Relaxed structures from a DFT study of interstitial Sc in Al2Sc (Fd-3m)

They can include metastable forms and reference structures, such as a clean host or a free molecule. Learned potentials proposed many of the starting structures, and made any amorphous part.

A periodic cell (Al64Sc33), relaxed in r2SCAN:
97
Lattice="7.557 7.557 7.557 -7.557 7.557 7.557 -7.557 -7.557 7.557" pbc="T T T"
Sc -1.739 -1.74 2.078
Al -0.969 0.953 2.816
Al 2.648 2.647 4.331
Al 0.855 0.854 4.643
Al -4.729 -4.73 4.729
Al -0.971 -0.972 4.737
Al -2.841 -2.842 4.775
Sc 4.614 4.613 4.887
Sc -1.962 1.854 5.637
Sc 1.881 5.649 5.728
Al 0.612 2.646 6.474
Al -2.849 -0.954 6.631
Al -4.73 0.944 6.611
Al -6.575 2.824 6.628
Al -0.941 4.739 6.625
Al 3.027 3.026 6.72
Sc -3.784 -3.785 7.543
Sc 0.008 7.531 7.548
Sc -7.534 -7.535 7.551
Sc -0.055 -0.056 7.558
Sc -3.753 3.779 7.56
Sc 4.374 4.373 8.17
Al -6.613 -2.832 8.491
Al -4.751 -0.929 8.484
Al -2.841 0.943 8.506
Al -0.944 2.849 8.529
Al -6.564 4.718 8.499
Al 1.06 4.674 8.454
Al -4.7 6.6 8.488
Al -8.378 2.794 8.56
Al 2.795 6.735 8.56
Sc -5.719 -5.72 9.341
Sc -9.444 -1.885 9.45
Sc -1.885 -1.886 9.443
Sc 1.952 1.951 9.35
Sc -1.885 5.669 9.45
Sc -5.648 1.881 9.456
Al -4.726 -2.807 10.345
Al -6.63 -0.945 10.376
Al -8.507 0.91 10.391
Al -0.929 0.953 10.376
Al -2.828 2.823 10.401
Al -4.701 4.713 10.39
Al -6.603 6.587 10.373
Al 0.911 6.606 10.391
Al -0.944 8.483 10.376
Al -10.344 2.803 10.504
Al 2.803 4.769 10.504
Sc -7.608 -3.788 11.295
Sc -3.801 0.016 11.331
Sc -7.545 3.755 11.347
Sc 0.013 3.773 11.314
Sc -3.787 7.505 11.295
Sc 3.756 7.568 11.347
Sc 0.017 11.312 11.331
Al -0.948 -0.949 12.246
Al -10.395 -2.829 12.279
Al -8.494 -0.959 12.281
Al -6.611 0.925 12.284
Al 0.941 0.941 12.258
Al -4.719 2.825 12.28
Al -2.829 4.718 12.279
Al -0.958 6.619 12.281
Al 0.926 8.502 12.284
Al 2.826 10.394 12.28
Sc -13.196 -1.879 13.221
Sc -9.438 1.872 13.229
Sc -1.878 1.917 13.221
Sc -5.702 5.594 13.194
Sc 1.873 5.675 13.229
Sc -1.907 9.437 13.285
Al -4.91 8.168 14.031
Al -12.276 0.939 14.148
Al 0.94 2.838 14.148
Al -10.383 -0.942 14.157
Al -2.781 -0.804 14.167
Al -4.732 0.981 14.185
Al -6.612 2.826 14.168
Al -8.51 4.708 14.188
Al -0.942 4.73 14.157
Al -2.817 6.615 14.182
Al -0.803 12.332 14.167
Sc -3.777 3.803 15.117
Sc -0.025 7.564 15.105
Al -10.388 0.943 16.048
Al -8.485 2.805 16.041
Al -0.956 2.856 16.045
Al -2.882 8.617 16.011
Al -2.838 0.993 16.056
Al -6.613 4.715 16.063
Al -4.707 6.612 16.087
Sc -5.675 1.908 17.013
Al -10.363 2.831 17.902
Al -2.843 2.855 17.947
Al -6.603 6.628 17.933
Al -4.733 4.728 17.958
Sc -3.783 7.569 18.871

A periodic cell (Al64Sc33), relaxed in r2SCAN:
97
Lattice="7.557 7.557 7.557 -7.557 7.557 7.557 -7.557 -7.557 7.557" pbc="T T T"
Sc -1.969 -1.774 2.206
Al -0.935 0.964 2.845
Sc -3.792 0.026 3.812
Al -4.726 -4.722 4.737
Al -4.706 2.84 4.713
Al 2.802 2.805 4.723
Al -2.852 -2.843 4.773
Al -0.936 -0.927 4.774
Sc -1.882 1.887 5.673
Sc 1.861 5.685 5.687
Al -2.825 -0.957 6.644
Al -4.681 0.912 6.588
Al 0.884 2.796 6.612
Al -0.94 4.722 6.609
Al -6.529 2.688 6.716
Sc -3.789 -3.786 7.544
Sc -0.013 7.546 7.548
Sc -3.763 3.773 7.559
Sc 3.483 3.644 7.674
Al -6.694 4.737 8.419
Al -6.602 -2.852 8.511
Al -4.735 -0.947 8.492
Al -2.836 0.948 8.503
Al -0.978 2.851 8.489
Al 0.898 4.732 8.521
Al -4.734 6.605 8.486
Al 2.816 6.62 8.529
Al -2.85 8.499 8.514
Al 4.713 8.503 8.515
Al -8.396 2.685 8.586
Sc -1.896 5.667 9.448
Sc -5.695 9.413 9.419
Sc -5.648 1.882 9.465
Sc 1.867 1.875 9.463
Al -0.898 1.004 10.338
Al -10.376 -4.722 10.387
Al -4.723 -2.829 10.391
Al -6.622 -0.947 10.378
Al -8.526 0.912 10.434
Al -10.401 2.84 10.408
Al -2.841 2.846 10.388
Al -4.746 4.718 10.368
Al 2.801 4.722 10.427
Al -6.628 6.604 10.38
Al 0.932 6.612 10.395
Al -0.946 8.466 10.364
Sc -7.57 -3.786 11.325
Sc -11.302 0.026 11.321
Sc -3.811 0.045 11.302
Sc -0.001 3.789 11.339
Sc -3.783 7.55 11.33
Sc -7.555 3.773 11.35
Al -1.03 -0.762 12.188
Al -10.34 -2.843 12.262
Al -8.469 -0.957 12.289
Al -6.611 0.948 12.277
Al -4.726 2.846 12.272
Al -2.842 4.739 12.271
Al -0.951 6.626 12.285
Al -6.6 8.499 12.263
Al 0.961 8.492 12.269
Sc -2.758 12.243 12.356
Sc -12.905 -1.775 13.145
Sc -9.441 1.887 13.232
Sc -1.889 1.945 13.225
Sc -5.666 5.667 13.218
Sc 1.883 5.668 13.226
Sc -1.83 9.494 13.284
Al -0.122 12.302 13.348
Al -2.925 -0.764 14.087
Al -6.625 2.851 14.135
Al -10.339 -0.927 14.178
Al -12.268 0.964 14.178
Al -4.775 1.004 14.215
Al 0.939 2.826 14.168
Al -8.505 4.722 14.173
Al -0.948 4.725 14.166
Al -2.829 6.626 14.163
Al -4.75 8.466 14.167
Al -1.765 12.296 14.991
Sc -3.774 3.789 15.113
Sc -7.566 7.546 15.101
Sc -0.004 7.527 15.109
Sc -0.046 15.015 15.067
Al -8.502 2.796 15.998
Al -6.593 4.732 16.012
Al -4.718 6.612 16.046
Al -0.945 2.826 16.052
Al -2.845 8.492 16.074
Sc -5.65 1.875 16.98
Sc -9.426 5.685 16.975
Sc -1.887 5.668 16.996
Al -10.391 2.805 17.916
Al -4.687 4.722 17.915
Al -6.585 6.619 17.93
Sc -7.44 3.644 18.598
Al -6.599 8.503 19.826

A periodic cell (Al64Sc33), relaxed in r2SCAN:
97
Lattice="7.557 7.557 7.557 -7.557 7.557 7.557 -7.557 -7.557 7.557" pbc="T T T"
Al -0.936 0.939 2.834
Al -2.817 2.83 2.834
Sc -3.736 0.099 3.843
Sc 0.008 3.778 3.778
Al 0.941 0.953 4.738
Al -4.707 2.839 4.735
Sc -1.872 1.896 5.684
Sc 1.899 5.633 5.705
Sc -5.656 5.665 5.672
Sc -5.707 -1.831 5.772
Al -2.821 -0.93 6.649
Al -4.722 0.955 6.628
Al -6.584 2.84 6.624
Al -0.978 4.709 6.587
Al 0.983 2.873 6.655
Sc -3.78 -3.777 7.545
Sc -3.775 3.779 7.561
Sc -7.554 7.552 7.558
Al -6.627 -2.84 8.503
Al -4.736 -0.938 8.513
Al -2.858 0.951 8.513
Al -8.491 2.839 8.491
Al -0.949 2.818 8.514
Al -6.609 4.731 8.515
Al 0.695 4.928 8.53
Al 2.867 6.44 8.505
Al -4.734 6.622 8.494
Al 4.72 8.456 8.516
Sc 2.827 3.345 9.017
Sc -5.67 -5.668 9.424
Sc -9.451 -1.896 9.452
Sc -5.669 1.888 9.453
Sc -1.943 5.693 9.467
Sc 1.894 9.428 9.453
Al -4.732 -2.835 10.365
Al -6.61 -0.959 10.402
Al -8.467 0.915 10.383
Al -1.026 0.899 10.423
Al -2.834 2.842 10.404
Al -4.722 4.729 10.402
Al -6.614 6.616 10.398
Al 0.89 6.712 10.393
Al -0.972 8.528 10.403
Al -10.143 2.86 10.594
Al 2.837 5.145 10.818
Sc -3.787 -0.001 11.338
Sc 0.057 3.785 11.278
Sc -3.788 7.564 11.334
Sc 0.013 11.33 11.329
Sc -7.502 3.793 11.366
Al 2.803 2.832 12.114
Al -4.735 10.371 12.206
Al -10.391 -2.828 12.271
Al -8.5 -0.948 12.282
Al -0.944 -0.938 12.293
Al -6.597 0.927 12.288
Al -4.71 2.82 12.294
Al -2.83 4.725 12.289
Al -8.492 6.62 12.297
Al -0.952 6.625 12.294
Al 0.935 8.533 12.3
Al -10.333 4.718 12.385
Sc -1.889 1.885 13.225
Sc -5.656 5.66 13.236
Sc -1.839 9.417 13.166
Sc -9.419 1.877 13.254
Al -2.806 -0.951 14.147
Al -12.277 0.96 14.128
Al 0.95 2.843 14.13
Al -0.861 12.306 14.13
Al -10.404 -0.942 14.157
Al -4.724 0.898 14.19
Al -6.601 2.812 14.175
Al -8.472 4.729 14.201
Al -0.95 4.718 14.17
Al -2.828 6.622 14.183
Al -4.723 8.503 14.177
Sc -3.451 11.302 14.644
Sc -7.583 0.026 15.106
Sc -3.773 3.751 15.119
Sc -7.604 7.493 15.091
Sc -0.015 7.568 15.126
Al -10.4 0.945 16.042
Al -8.501 2.819 16.05
Al -0.943 2.812 16.042
Al -4.708 6.531 16.044
Al -6.599 4.673 16.064
Al -2.871 8.541 16.104
Sc -9.457 5.655 17.004
Sc -5.992 8.964 16.977
Sc -1.941 13.163 17.014
Al -10.402 2.834 17.904
Al -4.711 4.691 17.953
Al -6.656 6.485 17.991
Sc -3.785 7.587 18.863
Al -10.346 4.759 19.718
Al -6.637 8.472 19.837

A periodic cell (Al64Sc33), relaxed in r2SCAN:
97
Lattice="7.557 7.557 7.557 -7.557 7.557 7.557 -7.557 -7.557 7.557" pbc="T T T"
Al -0.97 0.978 2.854
Al -2.843 -2.825 4.737
Al -0.941 -0.942 4.727
Al 2.812 2.82 4.702
Sc -1.891 1.894 5.67
Sc 1.879 5.667 5.671
Al -2.827 -0.937 6.612
Al -4.725 0.953 6.622
Al 0.937 2.829 6.602
Al -0.943 4.72 6.613
Al -2.83 6.616 6.616
Al 4.807 6.552 6.672
Sc -3.774 -3.764 7.544
Sc -3.747 3.769 7.547
Sc -0.001 0.001 7.556
Sc 3.745 3.769 7.564
Al -4.81 6.552 8.44
Al -6.626 -2.795 8.489
Al -4.71 -0.962 8.496
Al -2.812 0.932 8.507
Al -0.94 2.829 8.509
Al 0.941 4.72 8.499
Al 2.828 6.615 8.496
Al -2.865 8.488 8.498
Al -6.22 4.121 8.893
Sc -5.672 -5.634 9.441
Sc 1.888 1.895 9.442
Sc -1.882 5.667 9.441
Sc -5.582 1.667 9.532
Sc 5.523 5.721 9.589
Al -4.778 -2.876 10.336
Al -6.675 6.552 10.304
Al -6.618 -0.962 10.405
Al -0.943 0.931 10.419
Al -8.493 0.953 10.389
Al -2.815 2.821 10.41
Al 2.818 4.731 10.398
Al 0.942 6.62 10.382
Al -0.952 8.489 10.367
Al -4.571 4.845 10.544
Sc -7.57 -3.764 11.339
Sc 0.01 3.793 11.329
Sc -3.802 7.56 11.312
Sc -3.758 0.002 11.357
Sc -7.567 3.769 11.366
Sc 3.755 7.582 11.357
Al -2.989 -2.712 12.126
Al -6.616 8.487 12.249
Al -10.378 -2.825 12.271
Al -8.502 -0.937 12.287
Al -6.607 0.932 12.302
Al 0.967 0.978 12.258
Al -4.704 2.82 12.299
Al 2.845 2.852 12.267
Al -2.781 4.681 12.333
Al -0.942 6.595 12.264
Al 0.933 8.51 12.28
Al 2.832 10.396 12.279
Sc -1.977 9.224 13.137
Sc -9.445 1.895 13.224
Sc -1.887 1.923 13.227
Sc -5.673 5.667 13.233
Sc 1.886 5.686 13.226
Al -1.338 11.678 13.775
Al -12.26 0.978 14.145
Al 0.973 2.926 14.139
Al -4.694 0.93 14.171
Al -6.605 2.829 14.175
Al -8.501 4.72 14.171
Al -0.934 4.762 14.18
Al -2.85 6.595 14.172
Al -4.747 8.489 14.162
Al 0.942 10.456 14.17
Sc -7.558 0.001 15.113
Sc -0.002 0.478 15.113
Sc -3.785 3.793 15.125
Sc -0.001 7.551 15.113
Sc -0.002 13.299 15.114
Al -2.834 8.51 16.047
Al -2.856 0.978 16.081
Al -8.512 2.829 16.051
Al -0.975 2.926 16.087
Al -6.615 4.72 16.055
Al -4.732 6.62 16.057
Al -0.944 10.457 16.056
Sc -5.672 1.894 17.002
Sc -9.443 5.667 16.994
Sc -1.889 5.686 17
Al -10.412 2.821 17.927
Al -4.717 4.732 17.933
Al -6.618 6.616 17.942
Al -2.835 10.396 17.947
Al -2.847 2.853 17.959
Sc -7.549 3.769 18.859
Sc -3.758 7.582 18.869
Al -8.442 6.552 19.922
Sc -5.527 5.721 20.638

A periodic cell (Al64Sc33), relaxed in r2SCAN:
97
Lattice="7.557 7.557 7.557 -7.557 7.557 7.557 -7.557 -7.557 7.557" pbc="T T T"
Al -0.977 0.972 2.778
Al -2.862 2.857 2.903
Sc -3.792 -0.01 3.792
Sc 0.005 3.787 3.792
Al -2.837 -2.829 4.714
Al -0.947 -0.94 4.674
Al 0.935 0.942 4.674
Al 2.824 2.831 4.714
Al -2.822 4.724 4.727
Al 4.715 4.723 4.726
Sc -1.896 1.891 5.662
Sc 1.886 5.665 5.664
Al -6.596 -4.646 6.621
Al -2.831 -0.944 6.602
Al -4.72 0.933 6.611
Al 0.939 2.826 6.602
Al -0.938 4.715 6.611
Al 4.641 6.591 6.621
Sc -6.797 6.792 7.388
Sc -0.006 0.001 7.541
Sc -3.775 -3.768 7.565
Sc -3.778 3.773 7.568
Sc 3.763 3.77 7.565
Al -6.601 -2.794 8.504
Al -4.715 -0.943 8.503
Al -2.83 0.938 8.495
Al -0.943 2.825 8.495
Al 0.938 4.71 8.503
Al 2.789 6.596 8.504
Al -8.594 -4.471 8.636
Al -6.532 4.473 8.636
Al -4.478 6.527 8.636
Al 4.466 8.589 8.636
Sc -5.728 -5.72 9.357
Sc -1.891 -1.884 9.446
Sc 1.879 1.886 9.446
Sc 5.715 5.722 9.358
Sc -5.658 1.851 9.465
Sc -1.856 5.653 9.465
Sc 1.844 9.463 9.465
Al -6.592 6.587 10.334
Al -4.727 -2.836 10.39
Al -6.609 -0.937 10.396
Al -8.517 0.939 10.396
Al -0.944 0.939 10.388
Al -2.844 2.839 10.368
Al 2.831 4.722 10.39
Al 0.932 6.604 10.396
Al -0.944 8.512 10.396
Al -4.707 4.701 10.46
Sc -11.339 0.006 11.339
Sc -3.787 -0.004 11.339
Sc -7.574 3.772 11.349
Sc -0.001 3.781 11.339
Sc -3.777 7.569 11.349
Sc -0.011 11.334 11.339
Al -8.494 -0.947 12.28
Al -0.946 -0.939 12.329
Al -6.633 0.949 12.28
Al 0.934 0.941 12.329
Al -4.747 2.834 12.285
Al 2.829 2.836 12.282
Al -2.839 4.742 12.285
Al -0.954 6.627 12.28
Al 0.942 8.489 12.28
Al 2.827 10.374 12.284
Sc -2.034 2.029 13.051
Sc -9.455 1.894 13.221
Sc -5.673 5.668 13.219
Sc 1.887 5.666 13.221
Sc -1.899 9.45 13.221
Al -10.361 -0.945 14.158
Al -4.766 0.947 14.158
Al -12.21 0.969 14.178
Al -6.631 2.844 14.168
Al -8.508 4.733 14.159
Al -0.952 4.761 14.158
Al -2.849 6.626 14.168
Al -4.738 8.503 14.159
Al 0.94 10.356 14.158
Al -0.973 12.205 14.178
Sc -0.77 0.765 14.946
Sc -7.563 0.001 15.113
Sc -3.791 3.786 15.125
Sc -0.006 7.558 15.113
Al -10.358 0.963 16.061
Al -8.507 2.849 16.06
Al -6.626 4.734 16.052
Al -4.739 6.621 16.052
Al -2.854 8.502 16.06
Al -0.968 10.353 16.061
Sc -1.911 5.708 17.022
Al -10.4 2.837 17.947
Al -4.725 4.72 17.924
Al -6.625 6.62 17.945
Al -2.842 10.395 17.947
Sc -5.535 5.529 20.607

A periodic cell (Al64Sc33), relaxed in r2SCAN:
97
Lattice="7.557 7.557 7.557 -7.557 7.557 7.557 -7.557 -7.557 7.557" pbc="T T T"
Al -0.928 0.925 2.839
Al -2.854 2.817 2.866
Sc -3.757 0.004 3.76
Sc 0.025 3.8 3.831
Al -2.842 4.722 4.736
Sc -5.599 -1.794 5.624
Sc -1.881 1.887 5.663
Sc 1.892 5.671 5.676
Al -6.181 -4.304 6.608
Al -2.814 -0.938 6.61
Al -4.707 0.947 6.596
Al 0.96 2.836 6.61
Al -0.948 4.729 6.622
Al 4.735 6.611 6.61
Sc -3.769 3.772 7.545
Sc -7.546 -0.021 7.551
Sc -0.017 7.554 7.559
Sc -7.58 7.072 7.882
Al -4.699 -0.917 8.51
Al -2.818 0.948 8.473
Al -0.927 2.838 8.498
Al -6.565 4.592 8.544
Al 0.956 4.723 8.502
Al -4.719 6.58 8.526
Al 2.853 6.617 8.504
Al -6.606 -2.738 8.555
Al -8.469 -4.524 8.748
Sc -5.721 -5.665 9.389
Sc -5.67 1.88 9.432
Sc -1.884 5.659 9.443
Sc -9.449 -1.867 9.47
Sc -9.466 5.6 9.494
Al -2.869 2.857 10.307
Al -4.705 -2.825 10.397
Al -6.596 -0.922 10.417
Al -8.506 0.927 10.389
Al -0.951 0.947 10.38
Al -10.354 2.837 10.36
Al -4.705 4.727 10.389
Al 2.856 4.728 10.38
Al 0.95 6.604 10.381
Al -0.956 8.477 10.389
Al -2.829 10.382 10.396
Al -6.576 6.563 10.472
Sc -11.301 -0.016 11.307
Sc -3.832 -0.032 11.285
Sc -7.552 3.763 11.345
Sc -3.774 7.549 11.335
Sc 0.01 11.326 11.34
Sc 0.016 3.713 11.387
Al -12.17 2.826 12.221
Al -4.838 2.867 12.234
Al -8.513 -0.948 12.289
Al -6.652 0.941 12.29
Al -10.349 4.734 12.267
Al -2.852 4.714 12.252
Al -8.485 6.615 12.304
Al -0.926 6.564 12.282
Al -6.595 8.506 12.28
Al 0.949 8.494 12.262
Al -4.71 10.389 12.275
Al 2.829 10.394 12.279
Sc -2.354 1.855 12.899
Sc -9.454 1.887 13.226
Sc -5.66 5.663 13.233
Sc -1.879 9.415 13.219
Al -0.937 4.549 14.135
Al -10.428 -0.932 14.165
Al -12.442 0.939 14.199
Al -4.793 0.922 14.181
Sc -0.42 1.448 14.173
Al -6.634 2.83 14.178
Al -8.486 4.726 14.181
Al -2.808 6.563 14.169
Al -4.704 8.485 14.155
Al 0.954 10.355 14.157
Al -0.954 12.195 14.153
Sc -3.738 3.741 15.104
Sc -7.546 7.552 15.114
Sc -3.762 11.325 15.102
Sc -11.227 3.834 15.153
Al -2.786 0.981 16.019
Al -4.711 6.592 16.042
Al -2.824 8.477 16.046
Al -0.934 10.337 16.044
Al -10.426 0.951 16.052
Al -8.496 2.825 16.072
Al -6.596 4.706 16.056
Sc -5.633 9.458 16.946
Sc -5.664 1.886 16.995
Sc -9.429 5.675 17.017
Al -4.717 4.716 17.946
Al -6.616 6.579 17.912
Al -6.402 8.524 19.587
Al -10.373 4.729 19.83
Al -8.452 6.647 19.873
Sc -5.693 5.695 20.788

A periodic cell (Al64Sc33), relaxed in r2SCAN:
97
Lattice="7.557 7.557 7.557 -7.557 7.557 7.557 -7.557 -7.557 7.557" pbc="T T T"
Al -0.906 0.937 2.663
Al -2.884 2.824 2.934
Sc -3.798 -0.019 3.804
Sc 0.048 3.832 3.878
Al -0.94 -0.935 4.677
Al 0.947 0.948 4.678
Al -4.745 2.834 4.75
Al 4.725 4.727 4.732
Al -2.838 4.732 4.755
Sc -5.612 5.598 5.639
Sc -5.635 -1.87 5.655
Sc -1.879 1.885 5.65
Sc 1.912 5.673 5.675
Al -6.357 -4.527 6.637
Al -2.816 -0.95 6.591
Al -4.716 0.925 6.598
Al 0.967 2.823 6.609
Al -0.923 4.724 6.618
Al -2.801 6.613 6.619
Al 4.768 6.645 6.652
Sc -7.225 7.073 7.525
Sc -7.553 -0.023 7.558
Sc -3.76 3.76 7.552
Sc 0.01 7.55 7.558
Al -6.549 -2.74 8.498
Al -4.688 -0.924 8.508
Al -2.815 0.939 8.452
Al -0.927 2.827 8.47
Al -6.561 4.591 8.539
Al 0.951 4.703 8.508
Al -4.634 6.561 8.528
Al 2.807 6.577 8.488
Al -2.825 8.504 8.51
Al 4.482 8.521 8.703
Al -8.495 -4.307 8.924
Sc -5.715 -5.667 9.384
Sc -5.673 1.879 9.434
Sc -1.872 5.661 9.444
Sc 5.683 5.693 9.412
Sc -9.48 -1.796 9.505
Sc 1.842 9.456 9.472
Al -0.924 0.919 10.311
Al -2.871 2.865 10.265
Al -4.708 -2.827 10.399
Al -6.595 -0.919 10.406
Al -8.509 0.944 10.398
Al -4.716 4.725 10.399
Al 2.841 4.714 10.388
Al -6.579 6.578 10.385
Al 0.937 6.589 10.394
Al -0.95 8.482 10.4
Al -2.83 10.387 10.395
Sc -11.345 0.001 11.347
Sc -3.821 -0.035 11.272
Sc -7.56 3.77 11.335
Sc -3.77 7.547 11.331
Sc -0.003 11.322 11.342
Sc -0.001 3.738 11.367
Al -4.799 2.855 12.235
Al -8.495 -0.94 12.291
Al -6.632 0.945 12.286
Al 0.914 0.979 12.319
Al -12.239 2.815 12.25
Al -10.37 4.72 12.263
Al -2.853 4.711 12.252
Al -0.935 6.56 12.296
Al 0.941 8.475 12.281
Al -4.709 10.38 12.275
Sc -2.208 1.851 12.747
Sc -9.442 1.885 13.224
Sc -5.662 5.657 13.221
Sc -1.886 9.413 13.225
Al -4.716 8.474 14.148
Al -12.266 0.923 14.176
Al -4.724 0.945 14.154
Al -6.607 2.836 14.178
Al -0.969 4.546 14.167
Al -8.482 4.727 14.156
Al -2.823 6.562 14.179
Al 0.939 10.336 14.17
Al -0.951 12.194 14.15
Sc -0.937 1.449 14.68
Sc -3.717 3.711 15.12
Sc -11.274 3.798 15.13
Sc -7.546 7.551 15.087
Sc -3.765 11.324 15.114
Al -8.495 2.834 16.065
Al -6.603 4.721 16.061
Al -4.723 6.602 16.054
Al -2.843 8.492 16.053
Al -0.949 10.354 16.058
Sc -9.429 5.669 16.996
Sc -5.667 9.44 16.997
Al -2.826 10.391 17.934
Al -4.725 4.726 17.96
Al -6.601 6.615 17.957
Al -8.495 6.608 19.839

A periodic cell (Al64Sc33), relaxed in r2SCAN:
97
Lattice="7.557 7.557 7.557 -7.557 7.557 7.557 -7.557 -7.557 7.557" pbc="T T T"
Sc 0.008 0.026 0.032
Sc -1.91 -1.863 1.95
Al -0.928 0.946 2.85
Al -2.789 2.835 2.852
Sc -3.776 0.008 3.795
Sc 0.013 3.78 3.788
Al -2.845 -2.828 4.729
Al -0.936 -0.935 4.742
Al -4.647 2.815 4.743
Al -2.807 4.723 4.74
Sc -1.867 1.89 5.678
Al -2.841 -0.94 6.621
Al -4.738 0.954 6.623
Al 0.985 2.844 6.614
Al -0.946 4.718 6.634
Al -2.845 6.599 6.617
Sc -3.809 -3.763 7.509
Sc -7.534 -0.062 7.611
Sc -3.778 3.779 7.557
Sc -0.012 7.569 7.579
Al -8.492 -4.737 8.508
Al -6.643 -2.827 8.479
Al -4.74 -0.936 8.499
Al -2.834 0.94 8.501
Al -8.513 2.819 8.516
Al -0.928 2.813 8.508
Al -6.588 4.71 8.542
Al 0.945 4.719 8.515
Al -4.725 6.61 8.508
Al 2.82 6.625 8.517
Al -2.825 8.473 8.474
Al 4.712 8.529 8.536
Sc -5.698 -5.68 9.426
Sc -5.684 1.897 9.436
Sc -9.446 -1.901 9.464
Sc -1.894 5.662 9.459
Al -4.827 -2.837 10.341
Al -6.649 -0.93 10.386
Al -0.959 0.9 10.402
Al -8.513 0.951 10.423
Al -2.833 2.83 10.381
Al -4.714 4.73 10.398
Al 2.825 4.725 10.395
Al -6.6 6.615 10.411
Al 0.931 6.622 10.392
Al -0.989 8.541 10.435
Sc -3.842 0.099 11.301
Sc -7.561 3.78 11.339
Sc -0.005 3.752 11.338
Sc -3.749 7.588 11.349
Sc -11.338 0 11.352
Al -3.261 -2.412 12.287
Al -8.512 -0.937 12.3
Al -6.628 0.956 12.286
Al -4.735 2.84 12.272
Al 2.82 2.821 12.274
Al -2.838 4.693 12.275
Al -0.93 6.534 12.273
Al -6.571 8.518 12.284
Al 0.938 8.504 12.286
Al -4.557 10.389 12.318
Sc -1.455 10.907 12.284
Sc -9.452 1.889 13.233
Sc -1.895 1.872 13.227
Sc -5.672 5.666 13.22
Sc 1.878 5.661 13.221
Sc 1.852 13.19 13.222
Sc -5.772 -1.83 13.272
Sc -1.862 8.972 13.553
Al -6.623 2.841 14.149
Al 0.901 10.431 14.138
Al -2.835 -0.844 14.232
Al -12.288 0.928 14.161
Al -4.743 0.977 14.186
Al 0.939 2.813 14.165
Al -8.515 4.732 14.174
Al -0.95 4.675 14.163
Al -2.875 6.488 14.219
Al -4.722 8.474 14.201
Al -0.975 12.482 14.425
Sc -3.771 3.774 15.108
Sc -7.557 7.553 15.119
Sc -3.721 11.343 15.066
Al -6.572 4.75 15.982
Al -8.491 2.841 16.057
Al -4.735 6.621 16.064
Al -2.865 8.458 16.146
Sc -5.608 1.861 16.96
Sc -5.668 9.442 17.01
Sc -9.457 5.606 17.064
Al -10.597 2.859 17.707
Al -4.601 4.761 17.909
Al -6.588 6.607 17.928
Al -2.847 10.4 17.956
Sc -7.082 3.746 18.571
Al -8.504 6.441 19.812
Al -6.633 8.455 19.846

A periodic cell (Al64Sc33), relaxed in r2SCAN:
97
Lattice="7.557 7.557 7.557 -7.557 7.557 7.557 -7.557 -7.557 7.557" pbc="T T T"
Al -0.9 0.89 2.794
Al -2.821 2.809 2.837
Sc 0.004 3.769 3.77
Al -4.711 2.806 4.713
Al -2.835 4.713 4.714
Al -2.875 -2.876 4.803
Al 0.935 0.959 4.755
Sc -1.878 1.863 5.649
Sc -5.676 -1.9 5.678
Sc 1.887 5.652 5.672
Al -2.824 -0.967 6.637
Al -4.705 0.898 6.6
Al 0.955 2.833 6.611
Al -0.945 4.713 6.595
Al -2.875 6.588 6.615
Al 4.765 6.557 6.648
Sc -3.676 3.704 7.514
Sc -7.552 0.002 7.559
Sc -0.023 7.541 7.551
Al -6.609 -2.818 8.51
Al -4.713 -0.966 8.514
Al -2.819 0.919 8.5
Al -0.935 2.812 8.486
Al -8.5 2.99 8.531
Al -6.186 4.285 8.501
Al 0.917 4.708 8.489
Sc -7.985 6.087 8.498
Al -4.891 6.599 8.468
Al 2.758 6.616 8.486
Al -2.877 8.47 8.502
Al 4.729 8.484 8.5
Sc -9.442 -1.877 9.448
Sc -1.903 5.651 9.441
Sc -5.699 9.4 9.436
Sc 1.886 9.424 9.434
Sc -5.605 1.775 9.486
Sc 5.195 5.685 9.769
Al -4.734 -2.856 10.388
Al -6.614 -0.956 10.405
Al -0.934 0.923 10.363
Al -8.488 0.974 10.385
Al -10.415 2.825 10.415
Al -2.798 2.804 10.4
Al -4.619 4.712 10.446
Al 2.712 4.671 10.433
Al 0.899 6.597 10.377
Al -0.962 8.486 10.378
Al -2.847 10.373 10.375
Al -6.407 6.572 10.637
Sc -3.763 -0.023 11.35
Sc -7.547 3.825 11.279
Sc -0.001 3.775 11.322
Sc -3.749 7.554 11.36
Sc 3.719 7.57 11.382
Al -2.86 -2.836 12.244
Al 0.975 0.974 12.196
Al -8.519 -0.939 12.278
Al -6.613 0.934 12.286
Al -12.269 2.811 12.278
Al -4.707 2.81 12.287
Al -2.804 4.701 12.307
Al -8.513 6.591 12.286
Al -0.955 6.611 12.278
Al 0.955 8.46 12.25
Al -4.723 10.379 12.278
Sc -9.447 1.879 13.224
Sc -1.914 1.938 13.174
Sc -1.898 9.406 13.197
Sc -5.638 5.637 13.277
Sc 1.831 13.203 13.277
Al -0.917 12.063 13.919
Al -12.282 0.958 14.141
Al 0.986 2.945 14.123
Al 0.945 10.276 14.111
Al -4.71 0.921 14.163
Al -6.607 2.815 14.165
Al -8.489 4.7 14.169
Al -0.94 4.757 14.18
Al -2.83 6.618 14.178
Al -4.717 8.504 14.182
Sc -0.029 0.464 14.786
Sc -11.333 3.766 15.122
Sc -3.768 3.77 15.123
Sc -7.552 7.543 15.109
Sc -3.744 11.355 15.12
Al -8.511 2.809 16.045
Al -0.96 2.899 16.07
Al -6.603 4.702 16.057
Al -4.71 6.61 16.069
Al -2.814 8.533 16.055
Sc -9.444 5.651 17.004
Sc -5.666 9.432 16.991
Al -4.715 4.706 17.948
Al -6.601 6.589 17.944
Sc -7.538 3.738 18.836
Sc -3.78 7.546 18.889
Al -8.491 6.613 19.827
